Relaxed structures from a DFT study of a vacancy of As in AlAs (F-43m)

They can include metastable forms and reference structures, such as a clean host or a free molecule. Learned potentials proposed many of the starting structures, and made any amorphous part.

A periodic cell (Al128As127, charge -1), relaxed in r2SCAN:
255
Lattice="-11.3575 11.3575 11.3575 11.3575 -11.3575 11.3575 11.3575 11.3575 -11.3575" pbc="T T T"
Al 8.608 11.342 -8.529
As 10.167 9.855 -7.327
As 7.142 12.762 -7.118
Al 8.656 8.531 -5.816
Al 11.368 11.343 -5.768
Al 5.714 11.354 -5.701
Al 5.666 17.046 -5.656
As 9.959 7.097 -4.292
As 15.596 7.114 -4.303
As 7.184 9.921 -4.344
As 4.276 12.762 -4.276
As 7.094 15.616 -4.255
As 4.238 18.456 -4.225
Al 8.531 5.688 -2.862
Al 14.198 5.682 -2.864
Al 5.733 8.532 -2.893
Al 11.374 8.52 -2.871
Al 8.541 11.354 -2.874
Al 5.675 2.847 -2.836
Al 17.059 2.83 -2.826
Al 5.682 14.183 -2.843
Al 2.83 17.017 -2.817
As 4.291 9.932 -1.452
As 7.055 1.405 -1.4
As 12.778 1.417 -1.41
As 18.489 1.421 -1.398
As 1.438 1.476 -1.395
As 4.284 4.324 -1.446
As 9.927 4.255 -1.425
As 15.621 4.264 -1.43
As 7.125 7.119 -1.438
As 12.775 7.093 -1.434
As 9.957 9.941 -1.439
As 7.116 12.762 -1.437
As 4.257 15.585 -1.418
As 1.403 18.402 -1.393
Al 11.348 0.003 0.008
Al 17.067 -0.001 0.017
Al 8.493 2.837 -0.002
Al 14.204 2.844 -0.002
Al 2.872 2.912 -0.033
Al 0.003 5.706 0.003
Al 5.698 5.716 -0.009
Al 11.356 5.675 -0.007
Al 2.853 8.532 -0.014
Al 8.541 8.529 -0.01
Al 14.188 8.516 -0.009
Al 5.696 11.348 -0.011
Al 2.836 14.17 0.004
Al 8.522 14.188 -0.005
Al 5.657 17.016 0.009
Al 0.407 0.11 0.404
Al 2.429 19.765 0.412
As 7.053 -1.419 1.42
As 12.777 -1.419 1.42
As 18.501 -1.419 1.42
As 9.924 1.426 1.421
As 15.63 1.426 1.418
As -1.393 1.475 1.437
As 4.233 1.476 1.402
As 1.42 4.292 1.419
As 7.095 4.28 1.418
As 12.777 4.259 1.42
As 4.27 7.123 1.421
As 9.947 7.102 1.419
As 15.607 7.102 1.42
As 1.419 9.938 1.42
As 7.118 9.938 1.42
As 4.27 12.753 1.419
As 1.42 15.584 1.42
As 7.095 15.596 1.421
As -1.393 18.401 1.402
As 4.233 18.401 1.437
Al 2.429 0.111 2.427
Al 0.407 19.767 2.436
Al 5.588 -2.823 2.829
Al 8.487 -0.002 2.822
Al 14.206 0.003 2.831
Al 11.35 2.844 2.841
Al 17.061 2.837 2.841
Al 5.657 2.861 2.83
Al 2.836 5.706 2.836
Al 8.522 5.688 2.844
Al 14.198 5.675 2.847
Al 11.366 8.516 2.848
Al 8.541 11.348 2.849
Al 0.003 14.17 2.836
Al 5.698 14.16 2.848
Al -2.818 17.016 2.829
Al -0.032 2.912 2.872
Al -0.014 8.532 2.854
Al 5.696 8.528 2.85
Al 2.853 11.345 2.853
Al 2.872 16.964 2.872
As 4.029 -1.334 4.029
As 9.918 -1.422 4.24
As 15.636 -1.417 4.239
As 7.065 1.421 4.238
As 1.403 1.474 4.232
As 1.438 18.4 4.234
As -4.226 18.455 4.237
As 12.777 1.417 4.25
As -1.445 4.324 4.284
As 4.257 4.291 4.257
As 9.933 4.264 4.269
As 15.627 4.255 4.264
As 1.42 7.123 4.27
As 7.116 7.115 4.276
As 12.779 7.093 4.273
As -1.452 9.932 4.291
As 4.291 9.944 4.291
As 9.957 9.935 4.278
As -4.276 12.762 4.276
As 1.419 12.753 4.27
As 7.125 12.757 4.278
As -1.418 15.586 4.257
As 4.284 15.552 4.285
Al 5.54 -0.014 5.54
Al 2.83 -2.823 5.588
Al 11.353 -5.669 5.675
Al 8.483 -2.835 5.656
Al 14.206 -2.829 5.656
Al 11.348 -0.01 5.656
Al -2.836 2.847 5.675
Al 8.495 2.83 5.666
Al 14.201 2.831 5.675
Al 2.83 2.86 5.656
Al -0.009 5.716 5.698
Al 5.682 5.693 5.682
Al 11.356 5.681 5.703
Al -2.894 8.532 5.733
Al 2.85 8.528 5.696
Al 8.541 8.523 5.714
Al 14.18 8.52 5.71
Al -0.011 11.348 5.696
Al 5.733 11.344 5.733
Al -5.701 11.354 5.714
Al -2.843 14.183 5.682
Al 2.848 14.16 5.699
Al -5.656 17.046 5.666
Al 0.01 17.015 5.658
Al 5.675 17.029 5.675
As 7.013 -1.402 7.013
As 7.103 -7.097 7.103
As 12.778 -7.077 7.101
As 9.92 -4.243 7.081
As 15.635 -4.238 7.072
As 1.42 -1.42 7.053
As 12.777 -1.419 7.079
As -1.4 1.405 7.055
As 4.238 1.421 7.065
As 9.919 1.4 7.072
As 12.776 4.239 7.102
As 1.418 4.28 7.095
As 7.094 4.261 7.094
As -1.439 7.119 7.125
As 4.276 7.115 7.116
As 9.958 7.114 7.142
As 1.42 9.938 7.118
As -7.119 12.762 7.142
As -1.437 12.762 7.116
As 4.278 12.757 7.125
As -4.255 15.616 7.094
As 1.421 15.596 7.096
As -4.345 9.921 7.184
As 7.184 9.955 7.184
Al 11.367 -8.497 8.539
Al 8.515 -5.664 8.515
Al 14.205 -5.641 8.498
Al 5.656 -2.835 8.483
Al 11.347 -2.829 8.501
Al 2.822 -0.002 8.487
Al 8.464 -0.013 8.464
Al 14.208 -0.009 8.501
Al -0.002 2.837 8.494
Al 5.666 2.83 8.495
Al 11.349 2.803 8.499
Al -2.862 5.689 8.531
Al 2.844 5.688 8.522
Al 8.522 5.672 8.522
Al -0.01 8.529 8.541
Al 5.714 8.523 8.541
Al 2.849 11.347 8.541
Al -2.874 11.354 8.541
Al -0.005 14.188 8.522
Al 11.368 8.534 8.607
Al -8.528 11.342 8.609
Al -5.817 8.533 8.657
Al 8.656 11.345 8.656
As 9.939 -7.067 9.94
As 7.081 -4.243 9.921
As 12.776 -4.234 9.927
As 4.239 -1.422 9.918
As 9.905 -1.413 9.905
As 1.421 1.426 9.924
As 7.072 1.399 9.919
As 12.778 1.396 9.927
As 9.912 4.195 9.913
As -1.425 4.255 9.927
As 4.269 4.264 9.933
As 1.419 7.101 9.947
As -4.293 7.098 9.959
As 7.142 7.114 9.958
As -1.439 9.941 9.957
As 4.278 9.935 9.958
As -7.329 9.853 10.169
As 10.167 10.022 10.166
Al 8.501 -2.829 11.347
Al 0.008 0.003 11.349
Al 5.656 -0.01 11.348
Al 11.343 -0.013 11.343
Al 8.498 2.802 11.349
Al 11.325 5.607 11.325
Al 8.54 -8.498 11.367
Al 5.675 -5.669 11.353
Al 2.841 2.844 11.35
Al -0.007 5.675 11.356
Al 5.703 5.681 11.356
Al -2.871 8.52 11.374
Al 2.848 8.515 11.366
Al 8.608 8.534 11.368
Al -5.769 11.342 11.368
As 7.102 -7.077 12.778
As 9.926 -4.234 12.776
As 1.42 -1.419 12.777
As 7.079 -1.419 12.777
As -1.411 1.417 12.778
As 4.25 1.417 12.777
As 9.926 1.396 12.778
As 7.102 4.239 12.776
As 1.42 4.259 12.777
As -1.434 7.093 12.775
As 4.273 7.092 12.779
Al 8.498 -5.641 14.205
Al 5.656 -2.829 14.207
Al 2.831 0.003 14.206
Al 8.501 -0.009 14.208
Al -0.002 2.844 14.204
Al 5.675 2.83 14.202
Al -2.864 5.682 14.199
Al 2.846 5.675 14.198
Al -0.009 8.516 14.188
Al 5.71 8.52 14.18
As 7.072 -4.238 15.635
As 4.239 -1.417 15.636
As 1.418 1.426 15.631
As -1.43 4.264 15.621
As 4.264 4.255 15.627
As -4.303 7.114 15.596
As 1.42 7.102 15.607
Al 0.017 -0.001 17.068
Al -2.827 2.83 17.059
Al 2.841 2.837 17.061
As 1.42 -1.419 18.501
As -1.398 1.422 18.489

A periodic cell (Al128As127, charge -1), relaxed in HSE06:
255
Lattice="-11.3653 11.3653 11.3653 11.3653 -11.3653 11.3653 11.3653 11.3653 -11.3653" pbc="T T T"
Al 8.537 11.35 -8.51
As 12.769 7.085 -7.086
As 9.938 9.911 -7.07
As 7.127 12.787 -7.092
Al 5.692 5.669 -5.66
Al 14.191 8.52 -5.679
Al 5.72 11.356 -5.663
Al 11.355 11.354 -5.666
Al 11.36 5.659 -5.647
Al 8.537 8.468 -5.627
As 4.26 7.099 -4.258
As 4.282 12.784 -4.266
As 7.102 4.24 -4.228
As 12.769 4.241 -4.217
As 9.926 7.015 -4.174
As 7.123 9.925 -4.235
As 12.769 9.927 -4.244
Al 5.661 2.832 -2.82
Al 14.213 5.679 -2.838
Al 5.692 8.5 -2.829
Al 11.36 8.488 -2.819
Al 8.534 11.355 -2.818
Al 5.691 14.211 -2.837
Al 11.348 2.83 -2.749
Al 8.538 5.54 -2.699
As 7.047 1.404 -1.394
As 12.84 1.437 -1.394
As 4.229 4.26 -1.419
As 15.691 4.287 -1.446
As 7.102 7.069 -1.399
As 12.769 7.058 -1.4
As 4.257 9.939 -1.432
As 9.947 9.924 -1.401
As 7.105 12.785 -1.412
As 4.266 15.638 -1.426
As 9.857 4.025 -1.184
Al 17.074 0.004 0.004
Al 2.813 2.837 0.004
Al 14.278 2.874 -0.033
Al 11.348 5.59 0.01
Al 5.661 5.661 0.009
Al 2.831 8.528 -0.005
Al 8.525 8.491 0.017
Al 14.203 8.498 -0.002
Al 5.677 11.358 -0.002
Al 11.367 11.356 0.008
Al 2.845 14.208 -0.008
Al 2.803 19.869 -0.009
Al 11.476 0.413 0.412
Al 8.411 2.428 0.412
As 7.047 -1.394 1.404
As 12.84 -1.393 1.437
As -1.421 1.42 1.421
As 4.23 1.42 1.42
As 15.658 1.42 1.421
As 7.047 4.234 1.437
As 12.84 4.234 1.404
As 1.395 4.273 1.42
As -1.421 7.122 1.421
As 4.24 7.099 1.422
As 9.944 7.056 1.42
As 7.096 9.93 1.419
As 12.791 9.93 1.422
As 1.417 9.954 1.421
As -1.421 12.786 1.421
As 4.261 12.786 1.421
As 1.417 15.618 1.42
As -1.421 18.449 1.421
As 4.24 18.472 1.419
As 1.395 21.299 1.421
Al 8.411 0.412 2.428
Al 11.477 2.429 2.429
Al 5.661 -2.82 2.832
Al 11.348 -2.749 2.831
Al 2.813 0.004 2.837
Al 17.075 2.837 2.837
Al 8.54 5.59 2.831
Al 2.803 5.702 2.85
Al 14.227 5.66 2.832
Al 5.685 8.498 2.843
Al 11.363 8.491 2.824
Al 2.845 11.363 2.849
Al 8.52 11.356 2.833
Al 5.677 14.214 2.843
Al 2.831 17.044 2.846
Al 14.278 -0.033 2.874
Al -0.014 2.856 2.856
Al 5.61 2.874 2.874
Al -2.832 5.7 2.852
Al -0.011 8.547 2.851
Al -2.845 11.374 2.85
Al 0.002 14.198 2.85
Al -2.832 17.024 2.851
Al -0.011 19.872 2.852
As 9.857 -1.184 4.025
As 10.031 4.025 4.025
As 7.102 -4.228 4.24
As 12.769 -4.217 4.241
As 7.047 1.437 4.235
As 12.841 1.404 4.235
As 7.119 7.058 4.241
As 12.786 7.069 4.24
As 9.941 9.924 4.242
As 4.229 -1.419 4.26
As 15.691 -1.446 4.287
As 1.395 1.419 4.273
As -1.415 4.295 4.295
As 4.197 4.287 4.287
As 15.659 4.26 4.26
As -4.246 7.121 4.28
As 1.399 7.13 4.281
As 4.266 9.933 4.267
As -1.424 9.964 4.282
As -4.269 12.788 4.276
As 1.426 12.784 4.276
As 7.105 12.786 4.253
As -1.419 15.607 4.282
As 4.257 15.632 4.273
As -4.242 18.442 4.281
Al 8.538 -2.699 5.54
Al 11.35 5.54 5.54
Al 11.348 0.01 5.59
Al 8.54 2.83 5.59
Al 5.692 -5.66 5.67
Al 11.36 -5.647 5.659
Al 14.213 -2.838 5.679
Al 5.661 0.009 5.661
Al 2.803 2.85 5.702
Al 14.227 2.832 5.661
Al -2.832 2.852 5.7
Al -5.669 5.686 5.686
Al -0.015 5.738 5.738
Al 5.675 5.679 5.679
Al -2.838 8.547 5.719
Al 2.831 8.537 5.706
Al 8.527 8.488 5.66
Al 14.196 8.5 5.67
Al -5.68 11.363 5.708
Al -0.003 11.382 5.715
Al 5.691 11.36 5.678
Al 11.354 11.355 5.659
Al -2.84 14.189 5.715
Al 2.838 14.208 5.708
As 9.926 -4.174 7.015
As 9.962 7.015 7.015
As 12.769 -7.086 7.085
As 4.26 -4.258 7.099
As 7.102 -1.399 7.069
As 12.769 -1.4 7.058
As -1.421 1.42 7.123
As 4.24 1.422 7.1
As 9.944 1.42 7.056
As 7.119 4.241 7.058
As 12.786 4.24 7.069
As -4.246 4.28 7.121
As 1.399 4.281 7.13
As 4.263 7.107 7.107
As 15.628 7.099 7.099
As 7.119 9.927 7.085
As 12.764 9.925 7.076
As -4.246 9.965 7.149
As 1.421 9.966 7.137
As -1.421 12.786 7.15
As 4.282 12.787 7.107
As -1.403 7.191 7.191
Al 14.191 -5.679 8.52
Al 8.537 -5.627 8.468
Al 5.692 -2.829 8.501
Al 11.36 -2.819 8.488
Al 2.831 -0.005 8.528
Al 8.525 0.017 8.492
Al 14.203 -0.002 8.498
Al 5.685 2.843 8.498
Al 11.363 2.824 8.492
Al -0.011 2.851 8.547
Al -2.838 5.718 8.547
Al 2.831 5.706 8.537
Al 8.527 5.659 8.488
Al 14.196 5.669 8.501
Al -5.691 8.527 8.528
Al 5.697 8.52 8.52
Al 11.351 8.468 8.468
Al 2.862 11.374 8.546
Al 8.533 11.354 8.507
Al 5.72 14.215 8.504
Al -2.825 11.376 8.616
Al -0.016 8.666 8.666
As 9.938 -7.07 9.911
As 7.123 -4.236 9.925
As 12.769 -4.244 9.927
As 4.257 -1.432 9.939
As 9.947 -1.401 9.924
As 7.096 1.418 9.93
As 12.791 1.422 9.93
As 9.941 4.242 9.924
As 4.266 4.267 9.934
As 7.119 7.085 9.927
As 12.764 7.076 9.925
As -7.169 9.919 9.919
As 4.294 9.946 9.946
As 9.95 9.911 9.911
As 7.127 12.785 9.933
As 1.417 1.421 9.954
As -1.424 4.282 9.965
As -4.246 7.148 9.965
As 1.421 7.137 9.966
As -1.334 10.181 10.181
Al -5.756 11.332 11.333
Al 8.537 -8.51 11.351
Al 5.72 -5.663 11.356
Al 11.355 -5.666 11.354
Al 8.534 -2.818 11.355
Al 5.677 -0.002 11.358
Al 11.367 0.008 11.356
Al 2.845 2.848 11.363
Al 8.52 2.832 11.356
Al -2.845 2.85 11.374
Al -5.68 5.708 11.363
Al -0.003 5.714 11.382
Al 5.691 5.678 11.36
Al 11.354 5.659 11.355
Al 2.862 8.546 11.374
Al 8.533 8.506 11.354
Al -2.825 8.616 11.376
Al 11.351 11.35 11.351
As 7.127 -7.092 12.787
As 4.282 -4.266 12.784
As 7.105 -1.412 12.785
As -1.421 1.42 12.786
As 4.261 1.42 12.786
As -4.269 4.276 12.788
As 1.426 4.276 12.784
As 7.105 4.253 12.786
As -1.421 7.15 12.786
As 4.282 7.107 12.787
As 7.127 9.933 12.785
Al 5.691 -2.838 14.211
Al 2.845 -0.008 14.208
Al 5.677 2.843 14.214
Al 0.002 2.85 14.198
Al -2.84 5.715 14.189
Al 2.838 5.708 14.208
Al 5.72 8.504 14.215
As 4.266 -1.426 15.638
As 1.417 1.42 15.618
As -1.419 4.282 15.607
As 4.257 4.273 15.632
Al 2.831 2.846 17.044
Al -2.832 2.851 17.024
As -1.421 1.42 18.449
As -4.242 4.281 18.442
As 4.24 1.419 18.472
Al 2.803 -0.009 19.869
Al -0.011 2.852 19.872
As 1.395 1.421 21.299

A periodic cell (Al128As127, charge +3), relaxed in DD-r2SCAN (12.1% exact exchange):
255
Lattice="-11.3351 11.3351 11.3351 11.3351 -11.3351 11.3351 11.3351 11.3351 -11.3351" pbc="T T T"
As 9.889 9.89 -7.126
Al 14.158 8.438 -5.678
Al 8.459 8.459 -5.653
Al 8.437 14.159 -5.678
Al 10.989 10.989 -5.321
As 7.085 4.251 -4.252
As 4.251 7.085 -4.252
As 9.916 7.08 -4.249
As 15.589 7.079 -4.247
As 7.079 9.917 -4.249
As 7.078 15.59 -4.247
Al 8.493 5.659 -2.826
Al 14.167 5.656 -2.832
Al 5.658 8.494 -2.826
Al 11.321 8.459 -2.791
Al 8.459 11.321 -2.791
Al 5.655 14.168 -2.832
As 12.752 1.417 -1.416
As 15.586 4.249 -1.416
As 4.254 4.254 -1.422
As 9.92 4.251 -1.417
As 7.082 7.082 -1.414
As 12.762 7.071 -1.403
As 4.251 9.921 -1.417
As 9.916 9.917 -1.411
As 1.417 12.752 -1.416
As 7.07 12.763 -1.403
As 4.248 15.586 -1.416
Al 2.823 2.823 -0.063
Al 16.991 0.002 -0.001
Al 8.513 2.832 -0.001
Al 14.162 2.835 -0.002
Al 19.794 2.848 -0.042
Al 5.667 5.668 0.001
Al 11.331 5.659 0.01
Al 2.832 8.513 0
Al 8.493 8.494 0.01
Al 14.167 8.5 0.012
Al 5.658 11.331 0.01
Al 11.323 11.324 0.029
Al 2.834 14.163 -0.002
Al 8.5 14.168 0.012
Al 0.001 16.991 0
Al 2.848 19.794 -0.042
As 7.089 -1.418 1.416
As 12.751 -1.415 1.419
As 9.925 1.418 1.414
As 15.578 1.416 1.414
As 21.225 1.375 1.389
As 4.279 1.459 1.389
As 12.753 4.249 1.419
As 1.459 4.279 1.389
As 7.09 4.254 1.414
As 18.414 4.252 1.416
As 4.254 7.091 1.414
As 9.92 7.085 1.417
As 1.418 9.926 1.414
As 7.085 9.921 1.417
As 12.753 9.915 1.425
As -1.415 12.751 1.419
As 4.249 12.753 1.419
As 9.914 12.753 1.425
As 1.416 15.578 1.414
As 4.252 18.415 1.416
As 1.374 21.225 1.389
Al 3.179 -0.346 2.489
Al -0.346 3.18 2.488
Al 16.991 -2.835 2.836
Al 8.53 -0.011 2.823
Al 14.163 0.001 2.835
Al 19.772 0.011 2.845
Al 5.731 2.823 2.845
Al 11.34 2.833 2.835
Al 16.974 2.845 2.823
Al 2.823 5.731 2.845
Al 8.513 5.669 2.836
Al 14.162 5.67 2.833
Al -0.012 8.53 2.823
Al 5.668 8.513 2.836
Al 11.334 8.499 2.84
Al 2.832 11.341 2.835
Al 8.498 11.334 2.84
Al 0.001 14.164 2.835
Al 5.67 14.163 2.833
Al -2.835 16.991 2.836
Al 2.845 16.974 2.823
Al 0.01 19.773 2.845
As 4.279 4.279 4.209
As 7.098 7.098 4.24
As 7.098 -4.264 4.262
As 12.752 -4.25 4.251
As 4.279 -1.445 4.293
As 9.925 -1.42 4.252
As 15.578 -1.42 4.25
As 7.124 1.417 4.251
As 12.752 1.417 4.251
As 18.38 1.417 4.251
As -1.446 4.279 4.293
As 9.925 4.255 4.25
As 15.578 4.255 4.252
As 1.417 7.124 4.251
As 12.752 7.085 4.251
As -1.421 9.926 4.252
As 4.254 9.926 4.25
As 9.92 9.92 4.25
As -4.251 12.752 4.251
As 1.417 12.752 4.251
As 7.084 12.752 4.251
As -1.421 15.578 4.25
As 4.254 15.578 4.252
As 1.417 18.38 4.251
Al 8.513 -2.835 5.667
Al 14.162 -2.836 5.669
Al 5.731 0.011 5.657
Al 11.34 0.001 5.667
Al 16.974 -0.011 5.68
Al 8.53 2.845 5.68
Al 14.163 2.833 5.667
Al 0.01 5.731 5.657
Al 5.71 5.71 5.682
Al 11.341 5.67 5.669
Al 16.991 5.669 5.667
Al -2.835 8.513 5.667
Al 2.845 8.53 5.68
Al 8.51 8.511 5.672
Al 0.001 11.341 5.667
Al 5.67 11.341 5.669
Al -2.837 14.163 5.669
Al 2.832 14.164 5.667
Al -0.012 16.974 5.68
Al 5.668 16.991 5.667
Al 3.179 3.18 6.014
As 7.085 -7.086 7.085
As 9.92 -4.251 7.085
As 1.459 -1.445 7.113
As 7.09 -1.42 7.089
As 12.753 -1.415 7.083
As 4.279 1.375 7.113
As 9.925 1.416 7.089
As 15.578 1.418 7.089
As -1.446 1.459 7.113
As 12.751 4.249 7.083
As 1.374 4.279 7.113
As 7.089 4.252 7.086
As -7.087 7.085 7.085
As -1.421 7.091 7.089
As 4.252 7.09 7.086
As 9.918 7.084 7.083
As -4.252 9.921 7.085
As 1.416 9.926 7.089
As 7.083 9.918 7.083
As 12.751 9.915 7.077
As -1.415 12.753 7.083
As 4.249 12.751 7.083
As 9.914 12.751 7.077
As 1.418 15.578 7.089
Al 8.493 -5.66 8.493
Al 14.167 -5.666 8.49
Al 5.667 -2.833 8.502
Al 11.331 -2.824 8.493
Al 8.513 0.002 8.503
Al 14.162 -0.001 8.504
Al 5.71 2.848 8.544
Al 11.341 2.835 8.504
Al -2.834 5.668 8.502
Al 2.848 5.71 8.544
Al 8.51 5.675 8.509
Al 14.172 5.659 8.493
Al -5.66 8.494 8.493
Al 0.001 8.513 8.503
Al 5.675 8.511 8.509
Al 11.336 8.5 8.49
Al -2.825 11.331 8.493
Al 2.834 11.341 8.504
Al 8.5 11.337 8.49
Al -5.667 14.168 8.49
Al -0.001 14.163 8.504
Al 5.658 14.173 8.493
Al 2.823 0.011 8.565
Al 0.01 2.823 8.565
As 9.916 -7.083 9.914
As 7.082 -4.248 9.917
As 12.762 -4.237 9.905
As 4.254 -1.42 9.925
As 9.92 -1.417 9.92
As 7.098 1.406 9.933
As 9.918 4.249 9.918
As -1.421 4.254 9.925
As 4.252 4.252 9.924
As -4.249 7.082 9.917
As 1.406 7.098 9.933
As 7.086 7.087 9.921
As 12.741 7.071 9.905
As -7.083 9.917 9.914
As -1.417 9.921 9.92
As 4.248 9.918 9.918
As 9.914 9.915 9.913
As 7.07 12.741 9.905
As -4.237 12.763 9.905
As 1.417 1.417 9.958
Al 5.658 -5.66 11.328
Al 11.321 -5.625 11.293
Al 8.493 -2.824 11.328
Al 5.668 0.002 11.347
Al 11.334 0.006 11.333
Al 8.51 2.838 11.345
Al -5.66 5.659 11.328
Al 0.001 5.669 11.347
Al 5.675 5.675 11.345
Al -2.825 8.494 11.328
Al 2.837 8.511 11.345
Al 8.501 8.502 11.336
Al -5.625 11.321 11.293
Al 0.006 11.334 11.333
Al 2.845 2.845 11.364
As 9.914 7.079 12.749
As 7.078 9.915 12.749
As 4.251 -4.251 12.755
As 9.916 -4.245 12.751
As 7.085 -1.417 12.755
As 4.254 1.416 12.76
As 7.083 4.249 12.752
As -4.252 4.251 12.755
As 1.416 4.255 12.76
As -1.417 7.085 12.755
As 4.248 7.084 12.752
Al 8.459 -5.625 14.155
Al 5.658 -2.824 14.166
Al 2.832 0.001 14.175
Al 8.498 0.006 14.168
Al 0.001 2.833 14.175
Al 5.67 2.835 14.175
Al -2.825 5.659 14.166
Al 2.834 5.67 14.175
Al -5.625 8.459 14.155
Al 0.006 8.499 14.168
As 7.07 -4.237 15.597
As 4.249 -1.415 15.587
As 1.417 1.417 15.586
As -1.415 4.249 15.587
As 4.249 4.249 15.585
As 7.07 7.071 15.575
Al 2.834 -2.836 16.997
Al 0.001 0.001 16.998
Al 5.67 -0.001 16.997
Al -2.837 2.835 16.997
Al 2.832 2.833 16.998
Al -0.001 5.67 16.997
Al 5.658 5.659 17.007
As 4.254 1.418 18.412
As 1.418 4.255 18.412
Al 2.845 -0.011 19.808
Al -0.012 2.845 19.808
As 1.417 1.417 21.214
Al 0.01 0.011 22.607
